Relaxed structures: Fm-3m CsH(111) on P63/mmc MoSe2(0001)

4 cells of CsH(111) on 7 of MoSe2(0001), with [01-1] along [5-4-10]; the film is strained by −1.9% and −1.9% in the plane and +1.6% along its normal. The learned potential PET-MAD placed the film on the substrate, for up to three pairs of terminations. DFT then relaxed up to 6 Å on each side of the interface, with the rest of the substrate held and the rest of the film rigid, and the same atoms of each slab alone.

The interface (20 Cs, 20 H, 28 Mo and 56 Se atoms), relaxed in r2SCAN+rVV10:
124
Lattice="-1.655 8.5995 0 -6.6199 -5.733 0 0 0 57.6" pbc="T T F"
Se -6.615 -1.911 6.67
Se -3.305 -1.911 6.67
Se -4.96 0.955 6.67
Se -1.65 0.955 6.67
Se -6.615 3.822 6.67
Se -3.305 3.822 6.67
Se -1.65 6.688 6.67
Mo -6.617 -3.823 8.324
Mo -4.962 -0.956 8.324
Mo -1.652 -0.956 8.324
Mo -6.617 1.91 8.324
Mo -3.307 1.91 8.324
Mo -4.962 4.777 8.324
Mo -1.652 4.777 8.324
Se -6.617 -1.912 9.973
Se -3.307 -1.912 9.973
Se -4.962 0.954 9.973
Se -1.653 0.954 9.973
Se -6.617 3.821 9.973
Se -3.308 3.821 9.973
Se -1.653 6.687 9.973
Se -6.62 -3.822 13.258
Se -4.965 -0.955 13.258
Se -1.655 -0.956 13.258
Se -6.62 1.911 13.258
Se -3.31 1.911 13.258
Se -4.965 4.777 13.258
Se -1.655 4.777 13.258
Mo -6.62 -1.911 14.917
Mo -3.31 -1.911 14.917
Mo -4.965 0.956 14.917
Mo -1.655 0.955 14.917
Mo -6.62 3.822 14.917
Mo -3.31 3.822 14.917
Mo -1.655 6.689 14.917
Se -6.62 -3.822 16.576
Se -4.965 -0.955 16.576
Se -1.655 -0.956 16.576
Se -6.62 1.911 16.576
Se -3.31 1.911 16.576
Se -4.965 4.777 16.576
Se -1.655 4.777 16.576
Se -6.62 -1.911 19.821
Se -3.31 -1.911 19.821
Se -4.965 0.956 19.821
Se -1.655 0.955 19.821
Se -6.62 3.822 19.821
Se -3.31 3.822 19.821
Se -1.655 6.689 19.821
Mo -6.62 -3.822 21.48
Mo -4.965 -0.955 21.48
Mo -1.655 -0.956 21.48
Mo -6.62 1.911 21.48
Mo -3.31 1.911 21.48
Mo -4.965 4.777 21.48
Mo -1.655 4.777 21.48
Se -6.62 -1.911 23.14
Se -3.31 -1.911 23.14
Se -4.965 0.956 23.14
Se -1.655 0.955 23.14
Se -6.62 3.822 23.14
Se -3.31 3.822 23.14
Se -1.655 6.689 23.14
Se -6.598 -3.821 26.382
Se -4.945 -0.952 26.384
Se -1.636 -0.959 26.383
Se -6.596 1.908 26.388
Se -3.289 1.91 26.387
Se -4.944 4.775 26.381
Se -1.637 4.778 26.38
Mo -6.604 -1.906 28.038
Mo -3.294 -1.918 28.039
Mo -4.942 0.953 28.048
Mo -1.631 0.953 28.039
Mo -6.596 3.823 28.041
Mo -3.289 3.825 28.043
Mo -1.635 6.682 28.041
Se -6.596 -3.813 29.686
Se -4.946 -0.962 29.698
Se -1.642 -0.964 29.686
Se -6.604 1.913 29.696
Se -3.278 1.915 29.694
Se -4.944 4.776 29.701
Se -1.635 4.778 29.701
Cs -0.449 0.224 33.015
Cs -4.806 1.123 33.067
H -2.315 1.821 34.557
H -6.281 3.206 34.576
H -2.814 6.716 34.812
H -5.427 -0.8 35.021
Cs -3.731 4.12 36.077
Cs -6.297 -3.276 36.341
Cs -2.964 -0.336 36.643
Cs -7.074 1.09 36.654
H -3.815 -2.801 38.302
H -1.326 4.364 38.304
H -0.469 0.147 38.409
H -4.585 1.63 38.373
Cs -5.445 -0.839 40.143
Cs -2.135 2.028 40.143
Cs -6.272 3.461 40.143
Cs -2.962 6.328 40.143
H -6.272 -3.227 41.995
H -2.962 -0.361 41.995
H -7.1 1.072 41.995
H -3.79 3.939 41.995
Cs -3.79 -2.75 43.847
Cs -0.48 0.117 43.847
Cs -4.617 1.55 43.847
Cs -1.308 4.417 43.847
H -5.416 -0.756 45.723
H -2.17 1.962 45.653
H -6.308 3.395 45.653
H -2.933 6.41 45.723
Cs -6.276 -3.18 47.346
Cs -3.794 3.986 47.346
Cs -2.976 -0.405 47.776
Cs -7.113 1.028 47.776
H -3.875 -2.88 49.166
H -1.393 4.287 49.166
H -0.373 0.432 49.588
H -4.511 1.866 49.588
Cs -2.026 2.35 50.971
Cs -6.163 3.783 50.971

The strained slab of Fm-3m CsH(111) alone (20 Cs and 20 H atoms), relaxed in r2SCAN+rVV10:
40
Lattice="-1.655 8.5995 0 -6.6199 -5.733 0 0 0 32" pbc="T T F"
Cs -0.477 0.127 7.037
Cs -4.795 1.061 7.164
H -2.313 1.773 8.452
H -6.294 3.159 8.457
H -2.848 6.638 8.725
H -5.445 -0.847 8.993
Cs -3.747 4.066 10.187
Cs -6.298 -3.285 10.401
Cs -2.963 -0.379 10.691
Cs -7.103 1.06 10.694
H -3.819 -2.819 12.299
H -4.582 1.644 12.348
H -1.33 4.348 12.299
H -0.472 0.137 12.425
Cs -5.444 -0.838 14.195
Cs -2.134 2.028 14.195
Cs -6.272 3.462 14.195
Cs -2.962 6.328 14.195
H -6.272 -3.227 16.047
H -2.962 -0.361 16.047
H -7.099 1.073 16.047
H -3.789 3.939 16.047
Cs -3.789 -2.749 17.899
Cs -0.479 0.117 17.899
Cs -4.617 1.55 17.899
Cs -1.307 4.417 17.899
H -2.17 1.962 19.706
H -6.307 3.396 19.706
H -5.415 -0.756 19.776
H -2.932 6.41 19.776
Cs -6.276 -3.18 21.398
Cs -3.793 3.986 21.398
Cs -2.975 -0.405 21.829
Cs -7.112 1.029 21.829
H -3.874 -2.879 23.219
H -1.392 4.287 23.219
H -0.373 0.433 23.64
H -4.51 1.866 23.64
Cs -2.025 2.35 25.023
Cs -6.163 3.783 25.023
